Relaxed crystal structures

Cs2Pt3S4 (Fmmm), relaxed in r2SCAN+rVV10:
{"group": "Fmmm", "cell": {"a": 6.414, "b": 10.933, "c": 13.457}, "sites": [["Cs", "8i", 0, 0, 0.1555], ["Pt", "4b", 0, 0, 0.5], ["Pt", "8e", 0.25, 0.25, 0], ["S", "16m", 0, 0.332, 0.1098]]}

CsCuZnS2 (I-4m2), relaxed in r2SCAN+rVV10:
{"group": "I-4m2", "cell": {"a": 3.935, "c": 14.132}, "sites": [["Cs", "2a", 0, 0, 0], ["Cu", "2c", 0, 0.5, 0.25], ["Zn", "2d", 0, 0.5, 0.75], ["S", "4e", 0, 0, 0.3459]]}

CsCu2AuS2 (C2/m), relaxed in r2SCAN+rVV10:
{"group": "C2/m", "cell": {"a": 9.91, "b": 5.303, "c": 6.09, "beta": 89.91}, "sites": [["Cs", "2c", 0, 0, 0.5], ["Au", "2b", 0, 0.5, 0], ["Cu", "4e", 0.25, 0.25, 0], ["S", "4i", 0.3213, 0, 0.2538]]}

CsAgCu2S2 (C2/m), relaxed in r2SCAN+rVV10:
{"group": "C2/m", "cell": {"a": 9.745, "b": 5.303, "c": 6.348, "beta": 92.1}, "sites": [["Cs", "2c", 0, 0, 0.5], ["Ag", "2b", 0, 0.5, 0], ["Cu", "4e", 0.25, 0.25, 0], ["S", "4i", 0.3189, 0, 0.2484]]}

CsAgCu2S2 (C2/m), relaxed in r2SCAN:
{"group": "C2/m", "cell": {"a": 9.791, "b": 5.337, "c": 6.593, "beta": 92.19}, "sites": [["Cs", "2c", 0, 0, 0.5], ["Ag", "2b", 0, 0.5, 0], ["Cu", "4e", 0.25, 0.25, 0], ["S", "4i", 0.319, 0, 0.2386]]}

Cs3Re3S4I4 (Fm-3m), relaxed in r2SCAN+rVV10:
{"group": "Fm-3m", "cell": {"a": 15.796}, "sites": [["Cs", "24d", 0, 0.25, 0.25], ["Re", "24e", 0.1159, 0, 0], ["S", "32f", 0.1076, 0.1076, 0.1076], ["I", "24e", 0.2928, 0, 0], ["I", "8c", 0.25, 0.25, 0.25]]}

CsCuAu2S2 (P-31m), relaxed in r2SCAN+rVV10:
{"group": "P-31m", "cell": {"a": 10.104, "c": 5.545}, "sites": [["Cs", "1b", 0, 0, 0.5], ["Cs", "2d", "1/3", "2/3", 0.5], ["Cu", "3f", 0.5, 0, 0], ["Au", "6i", 0.1779, 0.8221, 0], ["S", "6k", 0.348, 0, 0.2761]]}

CsCuAu2S2 (C2/m), relaxed in r2SCAN+rVV10:
{"group": "C2/m", "cell": {"a": 16.53, "b": 4.024, "c": 8.689, "beta": 108.9}, "sites": [["Cs", "4i", 0.3648, 0, 0.976], ["Au", "4i", 0.0789, 0, 0.6419], ["Au", "4i", 0.5902, 0, 0.4085], ["Cu", "4i", 0.2075, 0, 0.5351], ["S", "4i", 0.0258, 0, 0.2309], ["S", "4i", 0.2801, 0, 0.3295]]}
